Relaxed structures: I4/mmm Bi2O2Se(101) on I41/amd HfSiO4(100)

3 cells of Bi2O2Se(101) on 2 of HfSiO4(100), with [13-1] along [01-1]; the film is strained by +2.3% and +2.2% in the plane and −1.7% along its normal. The learned potential PET-MAD placed the film on the substrate, for up to three pairs of terminations. DFT then relaxed up to 6 Å on each side of the interface, with the rest of the substrate held and the rest of the film rigid, and the same atoms of each slab alone.

The interface (36 Bi, 24 Hf, 132 O, 18 Se and 24 Si atoms), relaxed in r2SCAN+rVV10:
234
Lattice="5.9625 6.557 0 -5.9625 6.557 0 0 0 56" pbc="T T F"
O -1.241 3.277 7.363
O -0.252 6.557 7.363
O 5.711 6.558 7.363
O -1.241 9.834 7.363
O 1.11 2.094 8.414
Si -0.037 3.277 8.42
O 1.108 4.462 8.414
O -2.601 5.371 8.414
O 3.361 5.371 8.414
Si -1.455 6.555 8.42
Si 4.507 6.555 8.42
O -2.6 7.739 8.416
O 3.362 7.739 8.416
O 1.11 8.651 8.414
Si -0.037 9.834 8.42
O 1.108 11.019 8.414
Hf -2.912 3.277 8.597
Hf -4.543 6.556 8.597
Hf 1.419 6.556 8.597
Hf -2.912 9.835 8.597
O -1.015 3.279 9.769
O -0.475 6.555 9.768
O 5.488 6.555 9.768
O -1.015 9.836 9.769
O 2.587 3.279 10.616
O -4.08 6.555 10.617
O 1.883 6.555 10.617
O 2.587 9.836 10.616
O 0.427 2.063 11.832
Hf -1.469 3.279 11.82
Si 1.5 3.277 11.829
O 0.428 4.492 11.833
O -1.919 5.342 11.832
O 4.044 5.342 11.832
Si -2.991 6.556 11.828
Hf -0.022 6.557 11.82
Si 2.972 6.556 11.828
Hf 5.941 6.557 11.82
O -1.919 7.771 11.831
O 4.043 7.771 11.831
O 0.427 8.62 11.832
Hf -1.469 9.836 11.82
Si 1.5 9.834 11.829
O 0.428 11.049 11.833
O 2.567 3.279 13.043
O -4.058 6.557 13.043
O 1.904 6.557 13.043
O 2.567 9.835 13.043
O -1.077 3.278 13.895
O -0.414 6.557 13.895
O 5.549 6.557 13.895
O -1.077 9.835 13.895
O 1.077 2.065 15.109
Hf -2.981 3.278 15.109
Si 0 3.279 15.109
Hf 2.981 3.278 15.109
O 1.077 4.492 15.109
O -2.567 5.344 15.109
O 3.395 5.344 15.109
Hf -4.472 6.557 15.109
Si -1.491 6.557 15.109
Hf 1.491 6.557 15.109
Si 4.472 6.557 15.109
O -2.567 7.77 15.109
O 3.395 7.77 15.109
O 1.077 8.622 15.109
Si 0 9.835 15.109
O 1.077 11.049 15.109
O -1.077 3.278 16.322
O -0.414 6.557 16.322
O 5.549 6.557 16.322
O -1.077 9.835 16.322
O 2.567 3.279 17.174
O -4.058 6.557 17.174
O 1.904 6.557 17.174
O 2.567 9.835 17.174
Hf 0 0 18.387
O 0.414 2.065 18.387
Hf -1.491 3.279 18.387
Si 1.491 3.279 18.387
O 0.414 4.492 18.387
O -1.904 5.344 18.387
O 4.058 5.344 18.387
Si -2.981 6.557 18.387
Hf 0 6.557 18.387
Si 2.981 6.557 18.387
O -1.904 7.77 18.387
O 4.058 7.77 18.387
O 0.414 8.622 18.387
Hf -1.491 9.835 18.387
Si 1.491 9.835 18.387
O 0.414 11.049 18.387
O 2.567 3.279 19.6
O -4.058 6.557 19.6
O 1.904 6.557 19.6
O 2.567 9.835 19.6
O -1.077 3.278 20.452
O -0.414 6.557 20.452
O 5.549 6.557 20.452
O -1.077 9.835 20.452
Hf 2.958 9.837 21.639
O 1.059 2.053 21.663
Si 0.005 3.278 21.654
O 1.06 4.5 21.651
O -2.559 5.337 21.654
O 3.397 5.351 21.654
Hf -4.455 6.553 21.662
Si -1.489 6.552 21.658
Hf 1.509 6.554 21.672
Si 4.471 6.557 21.655
O -2.56 7.763 21.668
O 3.404 7.776 21.673
O 1.058 8.618 21.681
Hf -2.977 9.836 21.708
Si -0.032 9.833 21.699
O 1.059 11.047 21.669
O -1.087 3.287 22.869
O -0.412 6.527 22.885
O 5.549 6.559 22.878
O -1.11 9.842 22.907
O 2.453 3.304 23.712
O -4.015 6.561 23.724
O 2.552 9.857 23.688
O 1.95 6.5 23.751
Hf -1.566 3.278 24.857
Hf 0.008 6.559 24.889
O 0.415 8.611 24.88
Si 1.493 9.822 24.942
Hf 0.015 13.094 24.874
O 0.307 2.094 25.003
Si 1.459 3.269 24.992
O 0.429 11.049 24.963
O 0.33 4.468 25.076
O -1.942 5.34 25.094
O 4.07 5.375 25.146
Si 2.92 6.544 25.087
Si -3.055 6.552 25.064
O -1.883 7.706 25.117
O 4.057 7.739 25.092
Hf -1.49 9.841 25.165
O 2.565 3.187 26.14
O -4.259 6.633 26.136
O 2.625 9.741 26.092
O 1.718 6.627 26.168
O -0.976 9.675 27.076
Bi -2.528 8.587 28.109
Bi 1.884 8.527 28.186
Bi -0.267 1.904 28.391
O -2.261 3.164 28.576
O 1.552 3.17 28.63
Se 3.515 6.603 29.295
Se -0.418 6.646 29.441
Se -4.574 6.484 29.563
O -2.254 9.446 30.196
O 1.567 9.461 30.275
O -0.349 2.848 30.36
Bi -2.305 3.994 30.55
Bi 1.721 3.992 30.598
Bi -0.241 10.694 30.884
Bi -2.138 7.579 31.651
Bi 1.707 7.606 31.743
Bi -0.249 1.071 31.811
O 1.621 2.308 32.134
O 3.579 8.876 32.118
O -0.33 8.852 32.164
Se -4.485 5.172 32.997
Se 3.628 5.259 32.994
Se -0.43 5.378 33.077
O -0.338 1.694 33.982
O -2.326 8.251 33.982
O 1.649 8.251 33.982
Bi -2.32 2.872 34.371
Bi 1.655 2.872 34.371
Bi -0.333 9.429 34.371
Bi -2.321 6.416 35.388
Bi 1.654 6.416 35.388
Bi 5.629 6.416 35.388
O -4.314 7.613 35.778
O -0.339 7.613 35.778
O 3.636 7.613 35.778
Se -0.345 4.067 36.695
Se 3.629 4.067 36.695
Se 1.642 10.625 36.695
O -0.338 0.491 37.62
O -2.326 7.048 37.62
O 1.649 7.048 37.62
Bi -4.308 8.227 38.009
Bi -0.333 8.227 38.009
Bi 3.642 8.227 38.009
Bi -2.321 5.213 39.026
Bi 1.654 5.213 39.026
Bi -0.333 11.77 39.026
O -4.314 6.41 39.416
O -0.339 6.41 39.416
O 3.636 6.41 39.416
Se -0.346 2.865 40.333
Se -2.333 9.422 40.333
Se 1.642 9.422 40.333
O -2.326 5.846 41.258
O 1.649 5.846 41.258
O -0.338 12.403 41.258
Bi -4.308 7.024 41.647
Bi -0.333 7.024 41.647
Bi 3.642 7.024 41.647
Bi -2.321 4.01 42.664
Bi 1.654 4.01 42.664
Bi -0.333 10.567 42.664
O -4.314 5.207 43.054
O -0.339 5.207 43.054
O 3.636 5.207 43.054
Se -0.346 1.662 43.971
Se -2.333 8.219 43.971
Se 1.642 8.219 43.971
O -2.321 4.697 44.887
O 1.654 4.697 44.887
O -0.334 11.254 44.887
Bi -4.354 5.968 45.18
Bi -0.379 5.968 45.18
Bi 3.596 5.968 45.18
Bi -2.377 2.995 46.48
Bi 1.598 2.995 46.48
Bi -0.389 9.552 46.48
O -0.336 4.159 46.703
O 3.639 4.159 46.703
O 1.652 10.716 46.703
Se -0.193 0.45 47.591
Se -2.181 7.007 47.591
Se 1.794 7.007 47.591
O -2.314 3.799 48.495
O 1.661 3.799 48.495
O -0.327 10.356 48.495
Bi -4.523 5.04 48.681
Bi -0.548 5.04 48.681
Bi 3.427 5.04 48.681

The strained slab of I4/mmm Bi2O2Se(101) alone (36 Bi, 36 O and 18 Se atoms), relaxed in r2SCAN+rVV10:
90
Lattice="5.9625 6.557 0 -5.9625 6.557 0 0 0 33.6" pbc="T T F"
Bi -0.202 1.901 6.621
Bi -2.19 8.458 6.621
Bi 1.785 8.458 6.622
O -2.364 3.125 6.809
O 1.611 3.126 6.809
O -0.377 9.682 6.81
Se -4.463 6.512 7.685
Se -0.489 6.512 7.685
Se 3.487 6.513 7.685
O -0.36 2.778 8.59
O -2.347 9.335 8.589
O 1.627 9.335 8.59
Bi -2.3 3.904 8.817
Bi 1.676 3.905 8.816
Bi -0.312 10.462 8.817
Bi -0.171 0.913 10.144
Bi -2.159 7.47 10.144
Bi 1.816 7.47 10.144
O 1.617 2.253 10.432
O -0.37 8.81 10.432
O 3.604 8.809 10.432
Se -4.39 5.338 11.367
Se -0.415 5.338 11.366
Se 3.56 5.338 11.367
O -0.329 1.683 12.276
O -2.317 8.24 12.276
O 1.658 8.24 12.276
Bi -2.312 2.861 12.665
Bi 1.663 2.861 12.665
Bi -0.324 9.418 12.665
Bi -2.312 6.404 13.682
Bi 1.663 6.404 13.682
Bi 5.638 6.404 13.682
O -4.305 7.601 14.072
O -0.33 7.601 14.072
O 3.645 7.601 14.072
Se -0.337 4.056 14.989
Se 3.638 4.056 14.989
Se 1.651 10.613 14.989
O -0.33 0.48 15.914
O -2.317 7.037 15.914
O 1.658 7.037 15.914
Bi -4.299 8.215 16.303
Bi -0.324 8.215 16.303
Bi 3.651 8.215 16.303
Bi -2.312 5.202 17.32
Bi 1.663 5.202 17.32
Bi -0.324 11.759 17.32
O -4.305 6.398 17.71
O -0.33 6.398 17.71
O 3.645 6.398 17.71
Se -0.337 2.853 18.627
Se -2.324 9.41 18.627
Se 1.651 9.41 18.627
O -2.317 5.834 19.552
O 1.658 5.834 19.552
O -0.329 12.391 19.552
Bi -4.299 7.012 19.941
Bi -0.324 7.012 19.941
Bi 3.651 7.012 19.941
Bi -2.312 3.999 20.958
Bi 1.663 3.999 20.958
Bi -0.324 10.556 20.958
O -4.305 5.196 21.348
O -0.33 5.196 21.348
O 3.645 5.196 21.348
Se -0.337 1.651 22.265
Se -2.324 8.207 22.265
Se 1.651 8.207 22.265
O -2.312 4.685 23.181
O 1.663 4.685 23.181
O -0.325 11.242 23.181
Bi -4.345 5.957 23.474
Bi -0.37 5.957 23.474
Bi 3.605 5.957 23.474
Bi -2.368 2.984 24.774
Bi 1.607 2.984 24.774
Bi -0.381 9.541 24.774
O -0.327 4.148 24.997
O 3.648 4.148 24.997
O 1.661 10.705 24.997
Se -0.184 0.439 25.885
Se -2.172 6.996 25.885
Se 1.803 6.996 25.885
O -2.305 3.787 26.789
O 1.67 3.787 26.789
O -0.318 10.344 26.789
Bi -4.514 5.029 26.975
Bi -0.539 5.029 26.975
Bi 3.436 5.029 26.975
